Relaxed structures from a DFT study of these cases:
- the reaction O-H* + RuCp2 → O-Ru(C5H5)* + CpH (RuCp2 = bis(cyclopentadienyl)ruthenium) at a full inhibitor layer of acetic acid (bound by AcOH + OH* → C2H3O2* + H2O; 3.4 per nm²), less one molecule per cell, on amorphous SiO2 with 4.1 OH per nm²
- bis(cyclopentadienyl)ruthenium adsorbed on a full inhibitor layer of acetic acid (bound by AcOH + OH* → C2H3O2* + H2O; 3.4 per nm²), less one molecule per cell, on amorphous SiO2 with 4.1 OH per nm²
- the reaction [C2H3O2]* + RuCp2 → C5H5* + [C2H3O2]Ru(C5H5) (RuCp2 = bis(cyclopentadienyl)ruthenium) at a full inhibitor layer of acetic acid (bound by AcOH + OH* → C2H3O2* + H2O; 3.4 per nm²), less one molecule per cell, on amorphous SiO2 with 4.1 OH per nm²
- the reaction [C2H3O2]* + RuCp2 → C5H5* + [C2H3O2]Ru(C5H5) (RuCp2 = bis(cyclopentadienyl)ruthenium) at a full inhibitor layer of acetic acid (bound by AcOH + OH* → C2H3O2* + H2O; 3.4 per nm²) on amorphous SiO2 with 4.1 OH per nm²
- the reaction O-H* + RuCp2 → O-Ru(C5H5)* + CpH (RuCp2 = bis(cyclopentadienyl)ruthenium) at a full inhibitor layer of acetic acid (bound by AcOH + OH* → C2H3O2* + H2O; 3.4 per nm²) on amorphous SiO2 with 4.1 OH per nm²
- bis(cyclopentadienyl)ruthenium adsorbed on a full inhibitor layer of acetic acid (bound by AcOH + OH* → C2H3O2* + H2O; 3.4 per nm²) on amorphous SiO2 with 4.1 OH per nm²

They can include metastable forms and reference structures, such as a clean host or a free molecule. Learned potentials proposed many of the starting structures, and made any amorphous part.

A slab (C20H32O65RuSi29), relaxed in r2SCAN+rVV10 with the first 34 atoms held:
147
Lattice="12.0481 0 0 -0.1842 12.0409 0 0 0 27.5" pbc="T T F"
H 6.495 8.504 6
H 1.397 2.37 6.221
H 5.891 4.253 6.189
H 11.44 11.547 6.235
O 0.269 11.591 6.618
O 0.771 2.226 6.933
O 8.161 3.645 7.092
H 10.633 4.226 7.212
Si 6.606 3.958 7.436
Si 6.571 8.685 7.449
Si 0.771 0.764 7.654
O 7.192 10.182 7.743
H 2.94 4.14 7.884
Si 9.444 3.98 8.027
O 5.941 2.668 8.148
O 7.549 7.546 8.092
O 5.076 8.57 8.086
O 2.237 0.405 8.21
O 6.488 5.182 8.481
O 9.145 0.083 8.704
O 11.695 0.874 8.784
O 9.067 5.368 8.81
O 3.884 10.753 8.875
O 9.703 2.679 8.951
Si 7.654 6.183 8.968
Si 7.948 10.878 9
Si 3.326 0.06 9.347
Si 10.2 1.178 9.301
Si 4.285 9.267 9.312
O 8.806 9.659 9.647
O 2.968 8.441 9.835
O 6.863 11.426 10.101
O 5.329 9.28 10.562
O 2.308 11.819 10.685
Si 2.998 4.295 9.329
O 2.977 5.888 9.487
O 4.472 1.166 9.661
Si 5.351 2.523 9.656
O 4.372 3.753 9.986
O 1.793 3.558 10.123
O 7.306 6.461 10.519
Si 2.836 7.029 10.592
O 6.541 2.657 10.761
O 10.331 1.102 10.908
Si 9.204 9.475 11.214
O 1.406 6.81 11.327
O 10.693 9.989 11.479
O 11.742 3.28 11.56
O 4.133 7.039 11.586
Si 1.315 3.307 11.656
O 9.003 7.965 11.74
Si 7.11 11.483 11.711
O 9.049 3.176 11.773
Si 10.465 2.37 11.922
Si 4.971 8.405 11.922
Si 7.596 2.471 11.968
Si 7.663 7.08 11.96
Si 1.998 0.291 12.132
O 7.891 0.887 12.068
O 8.205 10.383 12.091
O 1.973 1.923 12.213
O 0.303 11.83 12.289
O 6.407 7.96 12.525
O 1.751 4.576 12.59
Si 1.208 6.1 12.788
Si 11.431 10.616 12.771
O 5.89 11.24 12.752
O 4 9.243 12.902
O 7.96 5.92 13.034
O 2.751 11.595 13.228
O 0.271 9.385 13.322
O 10.761 1.828 13.414
O 7.047 2.87 13.448
O 11.736 6.078 13.386
O 1.951 7.202 13.742
O 10.349 11.246 13.836
H 5.549 4.979 13.999
Si 3.347 10.285 13.966
Si 1.15 8.494 14.348
Si 10.241 0.697 14.426
Si 5.897 11.372 14.388
Si 8.526 5.724 14.532
H 4.997 6.574 14.479
O 9.175 4.254 14.634
O 8.706 1.074 14.75
O 6.125 0.876 14.794
Si 7.336 1.934 14.753
C 5.149 5.553 14.837
Si 11.261 6.537 14.883
O 9.679 6.836 14.851
O 2.284 9.492 14.907
O 7.15 10.482 14.981
O 4.528 10.758 14.952
H 4.198 5.137 15.162
O 0.949 0.119 15.282
O 1.5 4.797 15.418
O 0.048 7.853 15.365
H 9.374 3.921 15.539
O 7.381 6.007 15.665
H 9.493 9.59 15.773
O 10.947 0.763 15.923
O 11.471 5.364 16.034
C 6.117 5.577 15.975
O 7.181 2.801 16.128
C 0.149 0.3 16.166
C 0.575 4.669 16.183
C 7.697 10.623 16.228
H 8.217 8.57 16.4
H 5.496 8.691 16.538
C 8.689 9.547 16.511
H 2.561 6.849 16.551
O 7.404 11.53 16.963
O 9.165 3.201 17.085
O 5.858 5.307 17.114
C 7.995 2.907 17.203
H 1.408 3.119 17.365
H 11.653 3.219 17.397
C 0.542 3.776 17.374
H 9.08 9.662 17.518
H 4.196 10.823 17.522
C 0.381 0.025 17.616
C 2.414 7.023 17.606
C 5.394 8.937 17.585
H 1.142 8.865 17.662
H 1.237 11.804 17.786
H 11.601 11.237 17.918
C 4.691 10.066 18.109
H 0.087 0.885 18.218
C 1.67 8.091 18.197
H 0.571 4.404 18.268
H 6.952 1.612 18.482
C 7.291 2.651 18.483
H 6.412 3.293 18.529
H 3.582 5.355 18.526
H 6.483 7.271 18.608
C 2.949 6.219 18.66
C 5.924 8.191 18.683
Ru 3.753 8.23 18.805
H 7.954 2.836 19.323
C 4.782 10.015 19.533
C 1.747 7.949 19.617
C 2.536 6.792 19.903
C 5.542 8.857 19.888
H 4.356 10.728 20.222
H 1.285 8.597 20.346
H 2.779 6.418 20.886
H 5.784 8.541 20.89

A slab (C20H32O65RuSi29), relaxed in r2SCAN+rVV10 with the first 34 atoms held:
147
Lattice="12.0481 0 0 -0.1842 12.0409 0 0 0 27.5" pbc="T T F"
H 6.495 8.504 6
H 1.397 2.37 6.221
H 5.891 4.253 6.189
H 11.44 11.547 6.235
O 0.269 11.591 6.618
O 0.771 2.226 6.933
O 8.161 3.645 7.092
H 10.633 4.226 7.212
Si 6.606 3.958 7.436
Si 6.571 8.685 7.449
Si 0.771 0.764 7.654
O 7.192 10.182 7.743
H 2.94 4.14 7.884
Si 9.444 3.98 8.027
O 5.941 2.668 8.148
O 7.549 7.546 8.092
O 5.076 8.57 8.086
O 2.237 0.405 8.21
O 6.488 5.182 8.481
O 9.145 0.083 8.704
O 11.695 0.874 8.784
O 9.067 5.368 8.81
O 3.884 10.753 8.875
O 9.703 2.679 8.951
Si 7.654 6.183 8.968
Si 7.948 10.878 9
Si 3.326 0.06 9.347
Si 10.2 1.178 9.301
Si 4.285 9.267 9.312
O 8.806 9.659 9.647
O 2.968 8.441 9.835
O 6.863 11.426 10.101
O 5.329 9.28 10.562
O 2.308 11.819 10.685
Si 2.995 4.294 9.329
O 2.97 5.886 9.49
O 4.472 1.166 9.661
Si 5.351 2.524 9.656
O 4.371 3.753 9.986
O 1.791 3.551 10.12
O 7.306 6.46 10.519
Si 2.835 7.029 10.593
O 6.539 2.658 10.763
O 10.331 1.101 10.908
Si 9.204 9.474 11.214
O 1.406 6.816 11.331
O 10.695 9.986 11.479
O 11.741 3.279 11.561
O 4.133 7.037 11.584
Si 1.314 3.305 11.654
O 9.003 7.965 11.74
Si 7.11 11.482 11.711
O 9.048 3.175 11.774
Si 10.464 2.369 11.923
Si 4.971 8.404 11.922
Si 7.595 2.47 11.969
Si 7.664 7.08 11.959
Si 1.998 0.29 12.133
O 7.889 0.887 12.069
O 8.207 10.384 12.091
O 1.971 1.921 12.214
O 0.304 11.825 12.291
O 6.407 7.959 12.525
O 1.753 4.577 12.583
Si 1.209 6.099 12.789
Si 11.432 10.612 12.772
O 5.889 11.236 12.75
O 3.999 9.24 12.902
O 7.964 5.921 13.033
O 2.752 11.594 13.227
O 0.268 9.379 13.326
O 10.758 1.825 13.415
O 11.738 6.077 13.388
O 7.047 2.869 13.45
O 1.953 7.197 13.748
O 10.351 11.242 13.837
H 5.531 5.022 13.999
Si 3.346 10.283 13.965
Si 10.24 0.693 14.426
Si 1.151 8.49 14.352
Si 5.896 11.368 14.386
Si 8.528 5.728 14.533
H 4.974 6.599 14.532
O 9.169 4.256 14.642
O 6.124 0.872 14.791
O 8.705 1.067 14.751
Si 7.336 1.929 14.753
C 5.14 5.569 14.859
Si 11.265 6.533 14.886
O 9.684 6.837 14.853
O 2.283 9.492 14.907
O 7.149 10.476 14.976
O 4.527 10.755 14.951
H 4.198 5.136 15.188
O 0.954 0.144 15.278
O 1.487 4.761 15.394
O 0.054 7.848 15.372
H 9.365 3.925 15.549
O 7.38 6.024 15.659
H 9.477 9.574 15.751
O 10.945 0.758 15.924
O 11.473 5.358 16.033
C 6.127 5.569 15.981
O 7.183 2.79 16.131
C 0.152 0.307 16.163
C 0.567 4.641 16.166
C 7.687 10.612 16.227
H 8.215 8.565 16.422
H 2.521 6.789 16.529
H 5.466 8.674 16.503
C 8.689 9.544 16.507
O 7.378 11.507 16.969
O 9.162 3.205 17.092
O 5.894 5.263 17.116
C 7.996 2.892 17.207
H 1.388 3.071 17.327
C 0.531 3.739 17.35
H 11.635 3.194 17.374
H 9.099 9.674 17.504
H 4.096 10.746 17.517
C 0.387 0.019 17.609
C 2.415 6.917 17.595
C 5.362 8.905 17.553
H 1.073 8.699 17.777
H 1.25 11.831 17.781
H 11.636 11.202 17.893
C 4.623 10.003 18.094
H 0.059 0.857 18.224
H 0.575 4.358 18.249
C 1.656 7.93 18.259
H 3.686 5.262 18.398
H 6.975 1.562 18.466
C 7.299 2.605 18.484
H 6.41 3.234 18.543
C 3.026 6.093 18.592
H 6.522 7.272 18.554
C 5.928 8.17 18.641
Ru 3.759 8.127 18.786
H 7.96 2.787 19.326
C 4.73 9.944 19.516
C 1.801 7.737 19.668
C 2.645 6.601 19.874
C 5.534 8.812 19.854
H 4.286 10.636 20.215
H 1.345 8.336 20.441
H 2.944 6.199 20.829
H 5.8 8.498 20.852

A slab (C20H32O65RuSi29), relaxed in r2SCAN+rVV10 with the first 34 atoms held:
147
Lattice="12.0481 0 0 -0.1842 12.0409 0 0 0 27.5" pbc="T T F"
H 6.495 8.504 6
H 1.397 2.37 6.221
H 5.891 4.253 6.189
H 11.44 11.547 6.235
O 0.269 11.591 6.618
O 0.771 2.226 6.933
O 8.161 3.645 7.092
H 10.633 4.226 7.212
Si 6.606 3.958 7.436
Si 6.571 8.685 7.449
Si 0.771 0.764 7.654
O 7.192 10.182 7.743
H 2.94 4.14 7.884
Si 9.444 3.98 8.027
O 5.941 2.668 8.148
O 7.549 7.546 8.092
O 5.076 8.57 8.086
O 2.237 0.405 8.21
O 6.488 5.182 8.481
O 9.145 0.083 8.704
O 11.695 0.874 8.784
O 9.067 5.368 8.81
O 3.884 10.753 8.875
O 9.703 2.679 8.951
Si 7.654 6.183 8.968
Si 7.948 10.878 9
Si 3.326 0.06 9.347
Si 10.2 1.178 9.301
Si 4.285 9.267 9.312
O 8.806 9.659 9.647
O 2.968 8.441 9.835
O 6.863 11.426 10.101
O 5.329 9.28 10.562
O 2.308 11.819 10.685
Si 2.996 4.293 9.329
O 2.971 5.886 9.49
O 4.472 1.166 9.661
Si 5.351 2.524 9.656
O 4.371 3.753 9.986
O 1.791 3.551 10.121
O 7.306 6.459 10.519
Si 2.834 7.029 10.593
O 6.54 2.656 10.761
O 10.331 1.102 10.908
Si 9.203 9.474 11.214
O 1.405 6.815 11.33
O 10.693 9.986 11.483
O 11.741 3.28 11.562
O 4.133 7.037 11.585
Si 1.314 3.306 11.654
O 9.002 7.965 11.74
Si 7.11 11.483 11.71
O 9.048 3.176 11.774
Si 10.464 2.37 11.923
Si 4.97 8.404 11.922
Si 7.596 2.47 11.968
Si 7.662 7.079 11.96
Si 1.996 0.289 12.132
O 7.892 0.887 12.069
O 8.204 10.382 12.091
O 1.969 1.921 12.214
O 0.302 11.824 12.293
O 6.406 7.958 12.525
O 1.754 4.577 12.583
O 5.888 11.241 12.749
Si 1.21 6.099 12.789
Si 11.429 10.612 12.777
O 3.999 9.242 12.9
O 7.963 5.922 13.036
O 2.748 11.594 13.227
O 0.263 9.38 13.335
O 10.756 1.826 13.415
O 7.046 2.871 13.447
O 11.74 6.076 13.389
O 1.953 7.199 13.746
O 10.346 11.246 13.839
H 5.545 4.942 14.047
Si 3.345 10.284 13.963
Si 10.237 0.697 14.429
Si 1.152 8.49 14.355
Si 5.894 11.373 14.384
Si 8.527 5.733 14.537
H 4.986 6.543 14.5
O 9.162 4.259 14.651
O 6.122 0.876 14.79
O 8.703 1.076 14.757
Si 7.332 1.935 14.752
C 5.151 5.531 14.879
Si 11.267 6.531 14.888
O 9.687 6.839 14.852
O 2.286 9.491 14.908
O 4.525 10.76 14.948
O 7.146 10.48 14.975
H 4.208 5.113 15.224
O 0.947 0.123 15.287
O 1.486 4.759 15.398
O 0.059 7.842 15.378
H 9.356 3.931 15.56
O 7.384 6.039 15.665
H 9.46 9.557 15.768
O 10.944 0.763 15.926
O 11.471 5.354 16.034
C 6.136 5.583 16.001
O 7.17 2.803 16.127
C 0.145 0.298 16.169
C 0.564 4.639 16.169
C 7.676 10.61 16.231
H 8.183 8.557 16.424
H 5.397 8.693 16.504
C 8.665 9.532 16.516
H 2.507 6.744 16.59
O 7.369 11.507 16.971
O 9.141 3.214 17.105
O 5.905 5.314 17.146
C 7.974 2.902 17.211
H 1.377 3.06 17.325
H 11.627 3.208 17.395
C 0.53 3.74 17.355
C 5.291 8.95 17.548
H 9.067 9.655 17.518
H 3.977 10.756 17.469
C 0.371 0.012 17.617
C 2.403 6.893 17.653
H 1.009 8.638 17.801
H 1.23 11.804 17.792
H 11.603 11.208 17.904
C 4.527 10.043 18.062
H 0.058 0.859 18.227
H 0.596 4.363 18.252
C 1.617 7.899 18.298
H 6.966 1.562 18.466
C 7.265 2.613 18.48
H 6.36 3.221 18.521
H 3.721 5.292 18.489
H 6.501 7.378 18.586
C 3.04 6.109 18.667
C 5.884 8.261 18.652
Ru 3.717 8.166 18.811
H 7.91 2.816 19.33
C 4.643 10.027 19.485
C 1.773 7.742 19.71
C 5.48 8.927 19.85
C 2.649 6.635 19.938
H 4.184 10.727 20.167
H 1.303 8.346 20.471
H 2.963 6.264 20.901
H 5.759 8.648 20.854

A slab (C10H22O65Si29), relaxed in r2SCAN+rVV10 with the first 34 atoms held:
126
Lattice="12.0481 0 0 -0.1842 12.0409 0 0 0 27.5" pbc="T T F"
H 6.495 8.504 6
H 1.397 2.37 6.221
H 5.891 4.253 6.189
H 11.44 11.547 6.235
O 0.269 11.591 6.618
O 0.771 2.226 6.933
O 8.161 3.645 7.092
H 10.633 4.226 7.212
Si 6.606 3.958 7.436
Si 6.571 8.685 7.449
Si 0.771 0.764 7.654
O 7.192 10.182 7.743
H 2.94 4.14 7.884
Si 9.444 3.98 8.027
O 5.941 2.668 8.148
O 7.549 7.546 8.092
O 5.076 8.57 8.086
O 2.237 0.405 8.21
O 6.488 5.182 8.481
O 9.145 0.083 8.704
O 11.695 0.874 8.784
O 9.067 5.368 8.81
O 3.884 10.753 8.875
O 9.703 2.679 8.951
Si 7.654 6.183 8.968
Si 7.948 10.878 9
Si 3.326 0.06 9.347
Si 10.2 1.178 9.301
Si 4.285 9.267 9.312
O 8.806 9.659 9.647
O 2.968 8.441 9.835
O 6.863 11.426 10.101
O 5.329 9.28 10.562
O 2.308 11.819 10.685
Si 3.007 4.295 9.332
O 3.014 5.892 9.461
O 4.472 1.163 9.655
Si 5.357 2.516 9.657
O 4.377 3.745 9.99
O 1.799 3.601 10.162
O 7.309 6.455 10.52
Si 2.856 7.022 10.572
O 6.542 2.635 10.764
O 10.333 1.097 10.906
Si 9.199 9.473 11.216
O 1.409 6.792 11.276
O 10.683 9.995 11.488
O 11.736 3.269 11.569
O 4.136 7.032 11.581
Si 1.304 3.305 11.682
O 9.012 7.959 11.734
Si 7.101 11.476 11.713
O 9.043 3.167 11.765
Si 10.456 2.357 11.931
Si 4.978 8.4 11.922
Si 7.6 2.45 11.971
Si 7.675 7.073 11.96
Si 1.993 0.282 12.137
O 7.908 0.87 12.072
O 8.179 10.359 12.09
O 1.971 1.919 12.22
O 0.299 11.818 12.285
O 6.412 7.945 12.522
O 1.706 4.577 12.649
Si 1.168 6.118 12.732
O 5.868 11.259 12.743
Si 11.416 10.62 12.786
O 4.001 9.226 12.903
O 7.991 5.915 13.029
O 2.747 11.574 13.222
O 11.702 6.124 13.33
O 0.245 9.374 13.336
O 10.734 1.812 13.419
O 7.042 2.843 13.446
O 1.921 7.176 13.729
H 5.746 4.907 13.842
O 10.331 11.244 13.842
Si 3.346 10.27 13.967
H 4.869 6.366 14.297
Si 1.13 8.483 14.351
Si 5.886 11.365 14.385
Si 10.235 0.692 14.455
Si 8.536 5.669 14.528
O 9.171 4.195 14.595
C 5.209 5.391 14.655
O 6.128 0.863 14.812
O 8.696 1.06 14.795
Si 7.332 1.929 14.77
H 4.338 4.802 14.935
Si 11.28 6.491 14.876
O 9.694 6.757 14.912
O 2.282 9.464 14.897
O 7.157 10.456 14.912
O 4.522 10.744 14.954
O 0.937 0.186 15.215
O 0.055 7.814 15.378
H 9.43 3.865 15.487
O 7.368 5.943 15.642
H 9.446 9.591 15.706
O 10.949 0.779 15.936
O 11.611 5.234 15.855
C 6.062 5.607 15.867
H 2.249 5.947 15.885
C 0.208 0.479 16.133
O 7.142 2.827 16.125
C 7.585 10.496 16.211
O 0.676 3.369 16.309
C 0.679 4.565 16.291
H 8.255 8.494 16.369
C 8.666 9.502 16.464
C 1.807 5.437 16.746
O 5.659 5.56 16.995
O 7.111 11.256 17.014
O 9.136 3.24 17.072
C 7.954 3.021 17.197
H 2.573 4.834 17.227
H 1.443 6.213 17.418
H 9.072 9.642 17.462
C 0.585 0.52 17.572
H 1.655 0.366 17.679
H 0.284 1.478 17.994
H -0.146 11.779 18.104
H 6.413 3.716 18.446
C 7.209 2.969 18.481
H 6.741 1.987 18.577
H 7.88 3.16 19.313

A slab (C10H22O65Si29), relaxed in r2SCAN+rVV10 with the first 34 atoms held:
126
Lattice="12.0481 0 0 -0.1842 12.0409 0 0 0 27.5" pbc="T T F"
H 6.495 8.504 6
H 1.397 2.37 6.221
H 5.891 4.253 6.189
H 11.44 11.547 6.235
O 0.269 11.591 6.618
O 0.771 2.226 6.933
O 8.161 3.645 7.092
H 10.633 4.226 7.212
Si 6.606 3.958 7.436
Si 6.571 8.685 7.449
Si 0.771 0.764 7.654
O 7.192 10.182 7.743
H 2.94 4.14 7.884
Si 9.444 3.98 8.027
O 5.941 2.668 8.148
O 7.549 7.546 8.092
O 5.076 8.57 8.086
O 2.237 0.405 8.21
O 6.488 5.182 8.481
O 9.145 0.083 8.704
O 11.695 0.874 8.784
O 9.067 5.368 8.81
O 3.884 10.753 8.875
O 9.703 2.679 8.951
Si 7.654 6.183 8.968
Si 7.948 10.878 9
Si 3.326 0.06 9.347
Si 10.2 1.178 9.301
Si 4.285 9.267 9.312
O 8.806 9.659 9.647
O 2.968 8.441 9.835
O 6.863 11.426 10.101
O 5.329 9.28 10.562
O 2.308 11.819 10.685
Si 3.001 4.297 9.329
O 2.995 5.891 9.475
O 4.474 1.164 9.66
Si 5.353 2.521 9.659
O 4.372 3.749 9.988
O 1.792 3.575 10.136
O 7.313 6.449 10.522
Si 2.841 7.025 10.585
O 6.534 2.65 10.779
O 10.328 1.099 10.91
Si 9.211 9.483 11.211
O 1.405 6.79 11.305
O 10.697 10.005 11.477
O 11.745 3.267 11.577
O 4.134 7.035 11.583
Si 1.318 3.308 11.666
O 9.012 7.972 11.724
Si 7.107 11.477 11.709
O 9.046 3.179 11.77
Si 10.458 2.366 11.924
Si 4.967 8.405 11.924
Si 7.598 2.467 11.982
Si 7.672 7.091 11.952
Si 2.004 0.288 12.137
O 7.883 0.881 12.09
O 8.212 10.387 12.089
O 1.98 1.922 12.214
O 0.309 11.825 12.307
O 6.409 7.962 12.516
O 1.745 4.575 12.611
O 5.875 11.212 12.726
Si 1.207 6.108 12.778
Si 11.424 10.619 12.783
O 3.983 9.241 12.89
O 7.99 5.964 13.058
O 2.76 11.594 13.226
O 10.701 1.844 13.433
O 11.742 6.081 13.391
O 0.226 9.373 13.356
O 7.093 2.869 13.478
O 1.951 7.224 13.711
O 10.346 11.261 13.845
H 5.584 5.291 13.997
Si 3.347 10.276 13.968
Si 10.215 0.7 14.448
Si 1.151 8.495 14.358
Si 5.885 11.323 14.363
Si 8.407 5.994 14.624
H 4.094 6.106 14.573
O 6.101 0.84 14.745
O 8.687 1.063 14.827
Si 7.299 1.895 14.77
C 5.093 5.774 14.843
O 9.718 6.936 14.829
Si 11.274 6.551 14.887
O 2.261 9.518 14.904
O 7.187 10.477 14.911
O 4.519 10.751 14.954
O 8.82 4.529 15.123
O 0.989 0.387 15.213
C 5.888 6.926 15.372
O 0.1 7.827 15.406
O 1.535 4.888 15.508
O 7.233 6.696 15.511
H 5.008 5.036 15.646
O 5.436 7.974 15.732
H 8.29 4.099 15.812
H 9.422 9.667 15.807
O 10.947 0.761 15.935
O 11.446 5.348 16.009
C 0.196 0.406 16.12
O 7.173 2.786 16.138
C 0.556 4.676 16.182
C 7.516 10.528 16.233
H 4.535 2.027 16.419
H 8.261 8.599 16.571
C 8.646 9.621 16.571
O 6.928 11.244 17.004
H 11.646 3.026 17.102
C 6.266 3.018 17.157
C 5.173 2.016 17.306
H 1.375 3.097 17.349
C 0.457 3.674 17.285
H 5.587 1.009 17.38
C 0.49 0.027 17.534
H 9.034 9.868 17.555
H -0.111 11.072 17.708
H 1.38 12.031 17.693
O 6.436 3.988 17.835
H 0.004 0.706 18.233
H 4.592 2.269 18.188
H 0.269 4.192 18.227

A slab (C20H32O65RuSi29), relaxed in r2SCAN+rVV10 with the first 34 atoms held:
147
Lattice="12.0481 0 0 -0.1842 12.0409 0 0 0 27.5" pbc="T T F"
H 6.495 8.504 6
H 1.397 2.37 6.221
H 5.891 4.253 6.189
H 11.44 11.547 6.235
O 0.269 11.591 6.618
O 0.771 2.226 6.933
O 8.161 3.645 7.092
H 10.633 4.226 7.212
Si 6.606 3.958 7.436
Si 6.571 8.685 7.449
Si 0.771 0.764 7.654
O 7.192 10.182 7.743
H 2.94 4.14 7.884
Si 9.444 3.98 8.027
O 5.941 2.668 8.148
O 7.549 7.546 8.092
O 5.076 8.57 8.086
O 2.237 0.405 8.21
O 6.488 5.182 8.481
O 9.145 0.083 8.704
O 11.695 0.874 8.784
O 9.067 5.368 8.81
O 3.884 10.753 8.875
O 9.703 2.679 8.951
Si 7.654 6.183 8.968
Si 7.948 10.878 9
Si 3.326 0.06 9.347
Si 10.2 1.178 9.301
Si 4.285 9.267 9.312
O 8.806 9.659 9.647
O 2.968 8.441 9.835
O 6.863 11.426 10.101
O 5.329 9.28 10.562
O 2.308 11.819 10.685
Si 3.009 4.311 9.326
O 3.022 5.905 9.451
O 4.471 1.166 9.659
Si 5.352 2.522 9.661
O 4.372 3.751 9.985
O 1.797 3.636 10.163
O 7.363 6.398 10.552
Si 2.848 7.025 10.571
O 6.513 2.657 10.8
O 10.301 1.078 10.908
Si 9.196 9.457 11.214
O 1.392 6.805 11.251
O 10.693 9.974 11.45
O 11.719 3.255 11.507
O 4.117 7.032 11.589
O 9.037 3.186 11.712
Si 1.281 3.328 11.668
Si 7.109 11.475 11.705
O 8.997 7.957 11.761
Si 10.437 2.369 11.886
Si 4.964 8.401 11.918
Si 7.597 2.483 11.985
Si 7.68 7.033 12.012
Si 1.981 0.306 12.122
O 7.851 0.89 12.11
O 8.226 10.399 12.086
O 1.966 1.947 12.207
O 0.271 11.871 12.239
O 6.402 7.944 12.477
O 1.592 4.605 12.66
Si 1.078 6.161 12.706
Si 11.43 10.632 12.721
O 5.861 11.17 12.688
O 3.98 9.228 12.899
O 7.954 5.967 13.203
O 11.582 6.279 13.215
O 2.698 11.572 13.213
O 0.298 9.428 13.279
O 10.68 1.883 13.406
O 7.199 2.925 13.505
O 1.859 7.17 13.733
O 10.366 11.272 13.797
H 5.542 5.722 13.959
Si 3.325 10.273 13.958
Si 1.114 8.511 14.336
Si 5.863 11.338 14.317
Si 10.243 0.706 14.405
O 6.114 0.867 14.617
Si 7.337 1.886 14.749
H 4.053 6.38 14.698
O 8.72 1.041 14.833
Si 8.14 6.236 14.842
Si 11.2 6.597 14.79
C 5.11 6.171 14.853
O 2.256 9.49 14.902
O 7.189 10.541 14.887
O 4.48 10.832 14.92
O 9.648 6.878 14.959
O 1.093 0.69 15.107
O 7.126 7.537 15.111
C 5.793 7.446 15.271
O -0.016 7.901 15.327
H 2.373 4.454 15.541
O 11.768 5.264 15.57
H 5.234 5.452 15.669
H 1.164 3.22 15.805
O 5.192 8.364 15.772
O 11.032 0.773 15.859
O 7.869 5.138 15.918
H 9.042 9.137 15.88
C 0.319 0.639 16.03
H 4.476 2.001 16.21
O 7.159 2.642 16.169
H 9.582 3.399 16.217
C 7.557 10.664 16.187
C 1.647 4.078 16.27
H 9.661 10.736 16.268
C 8.869 10.019 16.491
C 0.669 5.176 16.552
O 6.895 11.288 16.98
C 5.053 1.901 17.132
C 6.241 2.8 17.105
H 11.051 3.124 17.129
H 5.379 0.86 17.187
C 9.971 3.298 17.235
H 2.172 3.8 17.18
H 7.469 8.104 17.208
C 0.68 0.426 17.462
O 0.691 5.909 17.499
H 1.758 0.477 17.587
H 8.922 9.793 17.553
H 9.22 1.181 17.662
H 5.149 6.912 17.83
H 0.143 11.479 17.767
O 6.391 3.673 17.946
H 4.439 2.16 17.991
C 9.336 2.193 18.024
H 10.429 5.36 18.025
H 0.168 1.153 18.093
C 9.749 4.522 18.088
Ru 7.689 5.374 18.128
C 7.3 7.505 18.082
C 6.072 6.833 18.379
C 8.254 7.232 19.099
C 8.881 2.663 19.196
H 9.261 7.618 19.158
C 9.152 4.1 19.29
C 6.287 6.118 19.599
H 8.366 2.089 19.955
H 5.576 5.47 20.09
C 7.605 6.383 20.053
H 9.302 4.575 20.248
H 8.034 6.004 20.966
